Relaxed crystal structures

SrYO2 (R-3m), relaxed in r2SCAN:
{"group": "R-3m", "cell": {"a": 3.481, "c": 17.386}, "sites": [["Sr", "3a", 0, 0, 0], ["Y", "3b", 0, 0, 0.5], ["O", "6c", 0, 0, 0.2388]]}

SrYO2 (Fd-3m), relaxed in r2SCAN:
{"group": "Fd-3m", "origin": 2, "cell": {"a": 9.904}, "sites": [["Sr", "16c", 0, 0, 0], ["Y", "16d", 0.5, 0.5, 0.5], ["O", "32e", 0.2605, 0.2605, 0.2605]]}

SrYO2 (P21/m), relaxed in r2SCAN:
{"group": "P2_1/m", "cell": {"a": 7.012, "b": 3.422, "c": 12.268, "beta": 92.11}, "sites": [["Sr", "2e", 0.1204, 0.75, 0.3821], ["Sr", "2e", 0.1392, 0.25, 0.886], ["Y", "2e", 0.4136, 0.25, 0.1199], ["Y", "2e", 0.3844, 0.25, 0.6057], ["O", "2e", 0.1625, 0.75, 0.589], ["O", "2e", 0.3298, 0.75, 0.9932], ["O", "2e", 0.4422, 0.25, 0.789], ["O", "2e", 0.3948, 0.25, 0.4169]]}

SrYO2 (P2/m), relaxed in r2SCAN:
{"group": "P2/m", "cell": {"a": 12.045, "b": 3.444, "c": 10.987, "beta": 75.62}, "sites": [["Y", "1e", 0.5, 0.5, 0], ["Y", "2m", 0.7577, 0, 0.0518], ["Y", "1c", 0, 0, 0.5], ["Y", "2n", 1.0175, 0.5, 0.7874], ["O", "2n", 0.1474, 0.5, 0.0552], ["O", "2m", 0.3817, 0, 0.0982], ["O", "2n", 0.621, 0.5, 0.132], ["O", "2m", 0.8642, 0, 0.1941], ["O", "2n", 0.8986, 0.5, 0.4346], ["O", "2m", 0.9203, 0, 0.712], ["Sr", "2n", 0.2431, 0.5, 0.2437], ["Sr", "2m", 0.5076, 0, 0.2949], ["Sr", "2m", 0.7468, 0, 0.4245]]}

SrYO2 (C2/m), relaxed in r2SCAN:
{"group": "I2/m", "cell": {"a": 9.92, "b": 3.473, "c": 89.473, "beta": 93.78}, "sites": [["Sr", "4i", 1.0115, 0, 0.2699], ["Sr", "4i", 0.5276, 0, 0.2967], ["Sr", "4i", 0.0512, 0.5, 0.3364], ["Sr", "4i", 0.5738, 0.5, 0.3632], ["Sr", "4i", 1.1001, 0, 0.4028], ["Sr", "4i", 0.5556, 0, 0.4315], ["Sr", "4i", 0.9375, 0, 0.4379], ["Sr", "4i", 0.7144, 0.5, 0.469], ["Sr", "4i", 0.2768, 0.5, 0.4624], ["Sr", "2b", 0, 0.5, 0], ["Sr", "2c", 0.5, 0.5, 0], ["Y", "4i", 0.6852, 0.5, 0.2649], ["Y", "4i", 0.3405, 0, 0.2647], ["Y", "4i", 0.2067, 0.5, 0.3015], ["Y", "4i", 0.8628, 0, 0.3018], ["Y", "4i", 0.3719, 0, 0.3314], ["Y", "4i", 0.7174, 0.5, 0.3313], ["Y", "4i", 0.894, 0, 0.3689], ["Y", "4i", 0.2383, 0.5, 0.3679], ["Y", "4i", 0.7728, 0.5, 0.3998], ["Y", "4i", 0.4363, 0, 0.3957], ["O", "4i", 0.8798, 0.5, 0.2523], ["O", "4i", 0.1843, 0.5, 0.2604], ["O", "4i", 0.4775, 0.5, 0.2735], ["O", "4i", 0.7558, 0, 0.2788], ["O", "4i", 0.2611, 0, 0.2877], ["O", "4i", 0.9887, 0.5, 0.293], ["O", "4i", 0.712, 0.5, 0.3062], ["O", "4i", 0.4165, 0.5, 0.3142], ["O", "4i", 0.1615, 0, 0.3187], ["O", "4i", 0.8679, 0, 0.3271], ["O", "4i", 0.5902, 0, 0.3399], ["O", "4i", 0.3131, 0.5, 0.3448], ["O", "4i", 0.821, 0.5, 0.3548], ["O", "4i", 0.101, 0, 0.3598], ["O", "4i", 0.3991, 0, 0.3715], ["O", "4i", 0.6965, 0, 0.3819], ["O", "4i", 0.9635, 0.5, 0.3855], ["O", "4i", 0.2762, 0.5, 0.3929], ["O", "4i", 0.5552, 0.5, 0.4064], ["O", "4i", 0.8632, 0, 0.4117]]}

SrY2O4 (Cmcm), no spin, relaxed in r2SCAN:
{"group": "Cmcm", "cell": {"a": 3.364, "b": 11.15, "c": 11.095}, "sites": [["Sr", "4c", 0, 0.3873, 0.25], ["Y", "8f", 0, 0.1331, 0.0727], ["O", "4c", 0, 0.0455, 0.25], ["O", "8f", 0, 0.2355, 0.6087], ["O", "4b", 0, 0.5, 0]]}

SrYO2 (P-1), relaxed in r2SCAN:
{"group": "P-1", "cell": {"a": 6.767, "b": 5.842, "c": 42.268, "alpha": 87.12, "beta": 87.57, "gamma": 72.68}, "sites": [["Sr", "2i", 0.2955, 0.7557, 0.0654], ["Sr", "2i", 0.7955, 0.7561, 0.0654], ["Sr", "2i", 0.1554, 0.1697, 0.1956], ["Sr", "2i", 0.6543, 0.1645, 0.1971], ["Sr", "2i", 0.2393, 0.7008, 0.3225], ["Sr", "2i", 0.7463, 0.6278, 0.332], ["Sr", "2i", 0.3968, 0.1274, 0.3785], ["Sr", "2i", -0.0073, 0.8119, 0.4166], ["Sr", "2i", 0.5917, 0.493, 0.4467], ["Sr", "2i", 0.1996, 0.1664, 0.4839], ["Y", "2i", 0.4306, 0.2607, 0.019], ["Y", "2i", 0.9306, 0.2608, 0.019], ["Y", "2i", 0.4127, 0.2335, 0.1122], ["Y", "2i", 0.9126, 0.2342, 0.1121], ["Y", "2i", 0.037, 0.6912, 0.1501], ["Y", "2i", 0.5374, 0.6886, 0.1501], ["Y", "2i", 0.0198, 0.6628, 0.2434], ["Y", "2i", 0.5178, 0.6661, 0.2431], ["Y", "2i", 0.3858, 0.177, 0.282], ["Y", "2i", 0.8773, 0.1877, 0.2785], ["O", "2i", 0.25, 0, 0], ["O", "2i", 0.1119, 0.5203, 0.0285], ["O", "2i", 0.6118, 0.5202, 0.0285], ["O", "2i", 0.4647, 0.0714, 0.0657], ["O", "2i", 0.9648, 0.0716, 0.0657], ["O", "2i", 0.0974, 0.4995, 0.1028], ["O", "2i", 0.5973, 0.4991, 0.1028], ["O", "2i", 0.2243, -0.0364, 0.1317], ["O", "2i", 0.7247, -0.0376, 0.1315], ["O", "2i", 0.3521, 0.4243, 0.1598], ["O", "2i", 0.8524, 0.4252, 0.1599], ["O", "2i", -0.0121, 0.8504, 0.1971], ["O", "2i", 0.4834, 0.85, 0.1969], ["O", "2i", 0.3382, 0.4016, 0.2345], ["O", "2i", 0.8392, 0.3996, 0.2338], ["O", "2i", 0.2002, -0.0833, 0.2641], ["O", "2i", 0.6995, -0.0677, 0.2599], ["O", "2i", 0.0584, 0.4376, 0.2921], ["O", "2i", 0.5657, 0.4411, 0.2921], ["O", "2i", 0.436, -0.0302, 0.3269]]}

SrYO2 (P21/m), relaxed in r2SCAN:
{"group": "P2_1/m", "cell": {"a": 35.817, "b": 3.44, "c": 11.972, "beta": 90.48}, "sites": [["Sr", "2e", 0.069, 0.75, 0.352], ["Sr", "2e", 0.0709, 0.25, 0.8523], ["Sr", "2e", 0.2095, 0.75, 0.1539], ["Sr", "2e", 0.211, 0.25, 0.6562], ["Sr", "2e", 0.3465, 0.75, 0.3679], ["Sr", "2e", 0.3529, 0.25, 0.8668], ["Sr", "2e", 0.4022, 0.75, 0.1389], ["Sr", "2e", 0.4133, 0.25, 0.6083], ["Sr", "2e", 0.4642, 0.75, 0.8887], ["Sr", "2e", 0.4744, 0.25, 0.3598], ["Y", "2e", 0.0215, 0.75, 0.6113], ["Y", "2e", 0.0216, 0.75, 0.1123], ["Y", "2e", 0.1185, 0.25, 0.1137], ["Y", "2e", 0.1185, 0.25, 0.615], ["Y", "2e", 0.1617, 0.75, 0.8937], ["Y", "2e", 0.1612, 0.75, 0.3918], ["Y", "2e", 0.2576, 0.25, 0.3961], ["Y", "2e", 0.2593, 0.25, 0.8951], ["Y", "2e", 0.3017, 0.75, 0.6189], ["Y", "2e", 0.3024, 0.75, 0.1209], ["O", "2e", 0.004, 0.25, 0.7159], ["O", "2e", 0.0209, 0.75, 0.9233], ["O", "2e", 0.0352, 0.25, 0.4817], ["O", "2e", 0.0591, 0.25, 0.1761], ["O", "2e", 0.081, 0.75, 0.6772], ["O", "2e", 0.1049, 0.75, 0.9831], ["O", "2e", 0.119, 0.25, 0.426], ["O", "2e", 0.1355, 0.75, 0.2195], ["O", "2e", 0.1445, 0.25, 0.7876], ["O", "2e", 0.161, 0.75, 0.581], ["O", "2e", 0.1753, 0.25, 0.0243], ["O", "2e", 0.1987, 0.25, 0.3289], ["O", "2e", 0.2214, 0.75, 0.833], ["O", "2e", 0.245, 0.75, 0.5261], ["O", "2e", 0.2598, 0.25, 0.0842], ["O", "2e", 0.2763, 0.75, 0.2917], ["O", "2e", 0.2831, 0.25, 0.72], ["O", "2e", 0.3019, 0.75, 0.931], ["O", "2e", 0.3138, 0.25, 0.4851], ["O", "2e", 0.3428, 0.25, 0.1772]]}

SrYO2 (P21/m), relaxed in r2SCAN:
{"group": "P2_1/m", "cell": {"a": 36.277, "b": 3.458, "c": 11.977, "beta": 88.95}, "sites": [["Sr", "2e", 0.0686, 0.75, 0.347], ["Sr", "2e", 0.069, 0.25, 0.8467], ["Sr", "2e", 0.2063, 0.75, 0.139], ["Sr", "2e", 0.206, 0.25, 0.6369], ["Sr", "2e", 0.3547, 0.75, 0.4043], ["Sr", "2e", 0.3441, 0.25, 0.8578], ["Sr", "2e", 0.3935, 0.75, 0.1093], ["Sr", "2e", 0.4214, 0.75, 0.6385], ["Sr", "2e", 0.4677, 0.25, 0.8925], ["Sr", "2e", 0.467, 0.25, 0.3548], ["Y", "2e", 0.0205, 0.75, 0.6104], ["Y", "2e", 0.0221, 0.75, 0.1099], ["Y", "2e", 0.1171, 0.25, 0.1056], ["Y", "2e", 0.1154, 0.25, 0.6042], ["Y", "2e", 0.1576, 0.75, 0.88], ["Y", "2e", 0.1601, 0.75, 0.38], ["Y", "2e", 0.257, 0.25, 0.3728], ["Y", "2e", 0.2515, 0.25, 0.8771], ["Y", "2e", 0.2931, 0.75, 0.6044], ["Y", "2e", 0.2977, 0.75, 0.093], ["O", "2e", 0.0033, 0.25, 0.7158], ["O", "2e", 0.0199, 0.75, 0.9211], ["O", "2e", 0.0351, 0.25, 0.4803], ["O", "2e", 0.0586, 0.25, 0.1727], ["O", "2e", 0.0789, 0.75, 0.6704], ["O", "2e", 0.1022, 0.75, 0.9776], ["O", "2e", 0.1177, 0.25, 0.4154], ["O", "2e", 0.1348, 0.75, 0.2085], ["O", "2e", 0.1402, 0.25, 0.7764], ["O", "2e", 0.1576, 0.75, 0.5688], ["O", "2e", 0.1726, 0.25, 0.0079], ["O", "2e", 0.1972, 0.25, 0.3158], ["O", "2e", 0.2157, 0.75, 0.8143], ["O", "2e", 0.2412, 0.75, 0.5057], ["O", "2e", 0.2549, 0.25, 0.0647], ["O", "2e", 0.2735, 0.75, 0.2665], ["O", "2e", 0.2743, 0.25, 0.701], ["O", "2e", 0.2945, 0.75, 0.9026], ["O", "2e", 0.3094, 0.25, 0.4731], ["O", "2e", 0.3401, 0.25, 0.0723]]}

SrYO2 (P21/m), relaxed in r2SCAN:
{"group": "P2_1/m", "cell": {"a": 10.112, "b": 3.449, "c": 43.186, "beta": 81.61}, "sites": [["Sr", "2e", 0.7219, 0.75, 0.0413], ["Sr", "2e", 0.1872, 0.75, 0.0974], ["Sr", "2e", 0.6401, 0.25, 0.1797], ["Sr", "2e", 0.1088, 0.25, 0.2368], ["Sr", "2e", 0.5495, 0.75, 0.3196], ["Sr", "2e", 0.0019, 0.75, 0.3725], ["Sr", "2e", 0.3128, 0.25, 0.3898], ["Sr", "2e", 0.6502, 0.75, 0.4171], ["Sr", "2e", -0.0105, 0.25, 0.4563], ["Sr", "2e", 0.3356, 0.75, 0.4838], ["Y", "2e", 0.4042, 0.25, 0.0308], ["Y", "2e", 0.0579, 0.75, 0.0311], ["Y", "2e", 0.8562, 0.25, 0.1078], ["Y", "2e", 0.5099, 0.75, 0.1077], ["Y", "2e", -0.0287, 0.75, 0.1694], ["Y", "2e", 0.3169, 0.25, 0.1701], ["Y", "2e", 0.4225, 0.75, 0.2475], ["Y", "2e", 0.7683, 0.25, 0.2454], ["Y", "2e", 0.2326, 0.25, 0.3097], ["Y", "2e", 0.8888, 0.75, 0.3058], ["O", "2e", 0.6217, 0.25, 0.0056], ["O", "2e", 0.9122, 0.25, 0.0216], ["O", "2e", 0.1811, 0.25, 0.0484], ["O", "2e", 0.447, 0.75, 0.06], ["O", "2e", 0.9357, 0.75, 0.0787], ["O", "2e", 0.6547, 0.25, 0.0903], ["O", "2e", 0.3527, 0.25, 0.1174], ["O", "2e", 0.0425, 0.25, 0.1331], ["O", "2e", 0.7846, 0.75, 0.1441], ["O", "2e", 0.4742, 0.75, 0.1605], ["O", "2e", 0.172, 0.75, 0.1873], ["O", "2e", 0.8888, 0.25, 0.198], ["O", "2e", 0.3776, 0.25, 0.2183], ["O", "2e", 0.6454, 0.75, 0.2289], ["O", "2e", 0.9172, 0.75, 0.2547], ["O", "2e", 0.2072, 0.75, 0.273], ["O", "2e", 0.4486, 0.25, 0.284], ["O", "2e", 0.7422, 0.25, 0.2979], ["O", "2e", 0.0074, 0.25, 0.3222], ["O", "2e", 0.2741, 0.75, 0.3412]]}

SrYO2 (Pca21), relaxed in r2SCAN:
{"group": "Pca2_1", "cell": {"a": 6.484, "b": 17.174, "c": 6.051}, "sites": [["Sr", "4a", 0.0252, 0.0829, 0], ["Sr", "4a", 0.0848, 0.7691, 0.0399], ["Y", "4a", 0.0488, 0.3371, 0.0018], ["Y", "4a", 0.1067, 0.5662, 0.0576], ["O", "4a", 0.0468, 0.7824, 0.4527], ["O", "4a", 0.0705, 0.5328, 0.4271], ["O", "4a", 0.1415, 0.3464, 0.6426], ["O", "4a", 0.184, 0.651, 0.7753]]}

SrYO2 (Pca21), relaxed in r2SCAN:
{"group": "Pca2_1", "cell": {"a": 6.447, "b": 34.989, "c": 6.027}, "sites": [["Sr", "4a", 0.0805, 0.3007, 0.0361], ["Sr", "4a", 0.9127, 0.0346, 0.54], ["Sr", "4a", 0.9809, 0.3738, 0.4982], ["Sr", "4a", 0.0057, 0.4575, -0.0022], ["Y", "4a", 0.0468, 0.0877, 0.0001], ["Y", "4a", 0.9543, 0.2485, 0.5], ["Y", "4a", 0.1047, 0.2006, 0.0561], ["Y", "4a", 0.8953, 0.1351, 0.5555], ["O", "4a", 0.0482, 0.3075, 0.4522], ["O", "4a", 0.9621, 0.0284, 0.9563], ["O", "4a", 0.071, 0.1843, 0.4266], ["O", "4a", 0.9289, 0.1518, 0.9262], ["O", "4a", 0.143, 0.0921, 0.641], ["O", "4a", 0.857, 0.2439, 0.1412], ["O", "4a", 0.1863, 0.2427, 0.7758], ["O", "4a", 0.8131, 0.0933, 0.2751]]}

SrYO2 (Pca21), relaxed in r2SCAN+rVV10:
{"group": "Pca2_1", "cell": {"a": 6.457, "b": 17.137, "c": 6.019}, "sites": [["Sr", "4a", 0.0252, 0.0822, 0], ["Sr", "4a", 0.0828, 0.7699, 0.0371], ["Y", "4a", 0.0472, 0.3366, 0.001], ["Y", "4a", 0.1057, 0.5664, 0.0565], ["O", "4a", 0.047, 0.7832, 0.4529], ["O", "4a", 0.0711, 0.5329, 0.4268], ["O", "4a", 0.1423, 0.3461, 0.6414], ["O", "4a", 0.1861, 0.6518, 0.7757]]}
